Relaxed structures: Cmce BaSiN2(010) on Immm Rb2PtS2(001)

2 cells of BaSiN2(010) on 3 of Rb2PtS2(001), with [001] along [010]; the film is strained by −2.5% and −4.1% in the plane and +3.6% along its normal. The learned potential PET-MAD placed the film on the substrate, for up to three pairs of terminations. DFT then relaxed up to 6 Å on each side of the interface, with the rest of the substrate held and the rest of the film rigid, and the same atoms of each slab alone.

The interface (32 Ba, 64 N, 15 Pt, 30 Rb, 30 S and 32 Si atoms), relaxed in r2SCAN+rVV10:
203
Lattice="0 7.2623 0 -10.9245 0 0 0 0 60.48" pbc="T T F"
Rb -9.104 3.635 6.983
Rb -5.463 3.635 6.983
Rb -1.821 3.635 6.983
Pt -9.11 0.001 8.646
Pt -5.469 0.001 8.646
Pt -1.827 0.001 8.646
S -7.288 1.522 8.644
S -3.646 1.522 8.644
S -0.005 1.522 8.644
S -7.291 5.741 8.644
S -3.649 5.741 8.644
S -0.008 5.741 8.644
Rb -9.111 3.631 10.601
Rb -5.469 3.631 10.601
Rb -1.827 3.631 10.601
Rb -10.923 7.261 11.68
Rb -7.282 7.261 11.68
Rb -3.64 7.261 11.68
S -9.104 2.104 13.579
S -5.462 2.104 13.579
S -1.821 2.104 13.579
Pt -7.283 3.631 13.579
Pt -3.642 3.631 13.579
Pt 0 3.631 13.579
S -9.104 5.158 13.579
S -5.462 5.158 13.579
S -1.821 5.158 13.579
Rb -7.283 0 15.457
Rb -3.642 0 15.457
Rb 0 0 15.457
Rb -9.104 3.631 16.598
Rb -5.462 3.631 16.598
Rb -1.821 3.631 16.598
Pt -9.104 0 18.475
Pt -5.462 0 18.475
Pt -1.821 0 18.475
S -7.283 1.527 18.475
S -3.642 1.527 18.475
S 0 1.527 18.475
S -7.283 5.736 18.475
S -3.642 5.736 18.475
S 0 5.736 18.475
Rb -9.104 3.631 20.353
Rb -5.462 3.631 20.353
Rb -1.821 3.631 20.353
Rb -7.283 0 21.494
Rb -3.642 0 21.494
Rb 0 0 21.494
S -9.104 2.104 23.371
S -5.462 2.104 23.371
S -1.821 2.104 23.371
Pt -7.283 3.631 23.371
Pt -3.642 3.631 23.371
Pt 0 3.631 23.371
S -9.104 5.158 23.371
S -5.462 5.158 23.371
S -1.821 5.158 23.371
Rb -7.279 7.245 25.24
Rb -0.001 7.245 25.243
Rb -3.64 0 25.289
Rb -9.1 3.616 26.364
Rb -5.445 3.637 26.357
Rb -1.829 3.637 26.354
Pt -9.098 0.041 28.246
S -7.207 1.493 28.198
S -0.061 1.495 28.202
S -10.853 5.75 28.298
S -7.347 5.748 28.29
S -3.633 5.698 28.345
Pt -5.454 7.204 28.319
Pt -1.819 7.208 28.324
S -3.639 1.467 28.353
Rb -9.089 3.147 29.921
Rb -5.586 3.792 29.871
Rb -1.692 3.762 29.857
Ba -9.061 5.834 31.738
Ba -6.296 1.16 31.761
Ba -0.894 1.161 31.766
Ba -3.596 5.791 31.849
N -10.426 3.501 32.495
N -7.691 3.5 32.486
N -9.059 0.997 32.645
N -4.965 3.461 32.62
N -2.228 3.464 32.625
N -3.594 0.953 32.732
N -6.308 5.99 32.683
N -0.883 5.992 32.688
Si -9.057 2.695 33.128
Si -3.596 2.648 33.203
Si -6.343 4.292 33.166
Si -0.849 4.295 33.17
Si -9.057 0.666 34.386
Si -6.331 6.327 34.42
Si -0.86 6.329 34.424
Si -3.595 0.618 34.462
N -9.055 2.356 34.863
N -6.371 4.64 34.904
N -0.821 4.643 34.909
N -3.598 2.302 34.951
N -10.422 7.145 35.032
N -7.693 7.142 35.028
N -4.962 7.084 35.091
N -2.228 7.088 35.095
Ba -6.327 2.149 35.783
Ba -0.864 2.151 35.783
Ba -9.057 4.839 35.785
Ba -3.595 4.797 35.792
Ba -9.058 1.203 37.693
Ba -3.596 1.203 37.693
Ba -6.326 5.766 37.694
Ba -0.864 5.766 37.694
N -7.692 3.484 38.449
N -2.23 3.484 38.449
N -10.422 3.485 38.45
N -4.96 3.485 38.45
N -6.327 1.006 38.566
N -0.865 1.006 38.566
N -9.056 5.963 38.566
N -3.593 5.963 38.566
Si -6.326 2.693 39.083
Si -0.864 2.693 39.083
Si -9.056 4.276 39.083
Si -3.594 4.276 39.083
Si -6.327 0.645 40.295
Si -0.865 0.645 40.295
Si -9.057 6.324 40.295
Si -3.595 6.324 40.295
N -6.326 2.331 40.811
N -0.864 2.331 40.811
N -9.055 4.638 40.811
N -3.593 4.638 40.811
N -10.424 7.113 40.926
N -7.694 7.119 40.931
N -4.962 7.113 40.926
N -2.232 7.119 40.931
Ba -9.058 2.135 41.684
Ba -3.596 2.135 41.684
Ba -6.326 4.835 41.685
Ba -0.863 4.835 41.685
Ba -6.327 1.203 43.585
Ba -0.865 1.203 43.585
Ba -9.057 5.766 43.585
Ba -3.595 5.766 43.585
N -10.423 3.484 44.34
N -7.691 3.485 44.342
N -4.961 3.484 44.34
N -2.229 3.485 44.342
N -9.058 1.006 44.458
N -3.596 1.006 44.458
N -6.324 5.963 44.458
N -0.862 5.963 44.458
Si -9.057 2.693 44.974
Si -3.595 2.693 44.974
Si -6.325 4.276 44.975
Si -0.863 4.276 44.975
Si -9.058 0.645 46.186
Si -3.596 0.645 46.186
Si -6.326 6.324 46.186
Si -0.863 6.324 46.186
N -9.057 2.331 46.703
N -3.595 2.331 46.703
N -6.324 4.638 46.703
N -0.862 4.638 46.703
N -10.425 7.119 46.822
N -7.693 7.113 46.818
N -4.963 7.119 46.822
N -2.231 7.113 46.818
Ba -6.327 2.135 47.576
Ba -0.865 2.135 47.576
Ba -9.057 4.835 47.576
Ba -3.595 4.835 47.576
Ba -9.056 1.187 49.476
Ba -3.594 1.187 49.476
Ba -6.327 5.797 49.475
Ba -0.864 5.797 49.475
N -10.422 3.492 50.175
N -7.692 3.49 50.175
N -4.96 3.492 50.175
N -2.229 3.49 50.175
N -9.057 5.953 50.349
N -3.595 5.953 50.349
N -6.327 1.032 50.351
N -0.864 1.032 50.351
Si -6.325 2.72 50.838
Si -0.863 2.72 50.838
Si -9.056 4.263 50.836
Si -3.594 4.263 50.836
Si -6.328 0.691 52.088
Si -0.866 0.691 52.088
Si -9.059 6.29 52.087
Si -3.596 6.29 52.087
N -6.328 2.393 52.581
N -0.866 2.393 52.581
N -9.057 4.589 52.579
N -3.595 4.589 52.579
N -10.427 7.117 52.665
N -7.696 7.125 52.668
N -4.965 7.117 52.665
N -2.234 7.125 52.668
Ba -9.059 2.023 53.503
Ba -3.597 2.023 53.503
Ba -6.328 4.961 53.51
Ba -0.866 4.961 53.51

The strained slab of Cmce BaSiN2(010) alone (32 Ba, 64 N and 32 Si atoms), relaxed in r2SCAN+rVV10:
128
Lattice="0 7.2623 0 -10.9245 0 0 0 0 35.84" pbc="T T F"
Ba -6.329 1.302 7.127
Ba -0.867 1.302 7.127
Ba -9.06 5.645 7.127
Ba -3.598 5.645 7.127
N -10.426 3.473 7.889
N -7.694 3.474 7.89
N -4.964 3.473 7.89
N -2.232 3.474 7.89
N -9.06 0.951 7.966
N -3.597 0.951 7.966
N -6.328 5.996 7.966
N -0.866 5.996 7.966
Si -9.06 2.643 8.46
Si -3.598 2.643 8.46
Si -6.329 4.304 8.46
Si -0.867 4.303 8.46
Si -9.059 0.62 9.708
Si -3.597 0.62 9.708
Si -6.328 6.326 9.708
Si -0.866 6.326 9.708
N -9.06 2.304 10.199
N -3.597 2.304 10.199
N -6.328 4.643 10.199
N -0.866 4.643 10.199
N -10.424 7.104 10.351
N -7.693 7.105 10.351
N -4.962 7.104 10.352
N -2.231 7.105 10.351
Ba -6.328 2.146 11.081
Ba -0.866 2.145 11.081
Ba -9.058 4.801 11.081
Ba -3.596 4.8 11.081
Ba -9.059 1.189 12.979
Ba -3.597 1.189 12.979
Ba -6.327 5.752 12.98
Ba -0.865 5.752 12.98
N -10.423 3.471 13.736
N -7.693 3.47 13.735
N -4.961 3.471 13.736
N -2.231 3.47 13.735
N -6.328 0.992 13.852
N -0.866 0.992 13.852
N -9.057 5.948 13.852
N -3.594 5.948 13.852
Si -6.327 2.679 14.369
Si -0.865 2.679 14.369
Si -9.057 4.262 14.369
Si -3.595 4.262 14.369
Si -6.328 0.631 15.581
Si -0.866 0.631 15.581
Si -9.058 6.31 15.581
Si -3.596 6.31 15.581
N -6.327 2.317 16.097
N -0.865 2.317 16.097
N -9.056 4.624 16.097
N -3.594 4.624 16.097
N -10.425 7.099 16.212
N -7.695 7.105 16.217
N -4.963 7.099 16.212
N -2.233 7.105 16.217
Ba -9.059 2.121 16.971
Ba -3.597 2.121 16.971
Ba -6.327 4.821 16.971
Ba -0.865 4.821 16.971
Ba -6.328 1.189 18.871
Ba -0.866 1.189 18.871
Ba -9.058 5.752 18.871
Ba -3.596 5.752 18.871
N -10.424 3.47 19.626
N -7.692 3.471 19.628
N -4.962 3.47 19.626
N -2.23 3.471 19.628
N -9.059 0.992 19.744
N -3.597 0.992 19.744
N -6.325 5.948 19.744
N -0.863 5.948 19.744
Si -9.058 2.679 20.26
Si -3.596 2.679 20.26
Si -6.326 4.262 20.261
Si -0.864 4.262 20.261
Si -9.059 0.631 21.472
Si -3.597 0.631 21.472
Si -6.327 6.31 21.472
Si -0.865 6.31 21.472
N -9.058 2.317 21.989
N -3.596 2.317 21.989
N -6.325 4.624 21.989
N -0.863 4.624 21.989
N -10.426 7.105 22.108
N -7.694 7.099 22.104
N -4.964 7.105 22.108
N -2.232 7.099 22.104
Ba -6.328 2.121 22.862
Ba -0.866 2.121 22.862
Ba -9.058 4.821 22.862
Ba -3.596 4.821 22.862
Ba -9.057 1.172 24.762
Ba -3.595 1.172 24.762
Ba -6.328 5.783 24.761
Ba -0.865 5.783 24.761
N -10.423 3.478 25.461
N -7.693 3.476 25.46
N -4.961 3.478 25.461
N -2.23 3.476 25.46
N -6.328 1.017 25.637
N -0.866 1.017 25.637
N -9.058 5.939 25.635
N -3.596 5.939 25.635
Si -6.326 2.706 26.124
Si -0.864 2.706 26.124
Si -9.057 4.249 26.122
Si -3.595 4.249 26.122
Si -6.329 0.677 27.374
Si -0.867 0.677 27.374
Si -9.06 6.276 27.373
Si -3.598 6.276 27.373
N -6.329 2.379 27.867
N -0.867 2.379 27.867
N -9.058 4.575 27.865
N -3.596 4.575 27.865
N -10.428 7.103 27.951
N -7.697 7.111 27.954
N -4.966 7.103 27.951
N -2.235 7.111 27.954
Ba -9.06 2.009 28.789
Ba -3.598 2.009 28.789
Ba -6.329 4.947 28.796
Ba -0.867 4.947 28.796
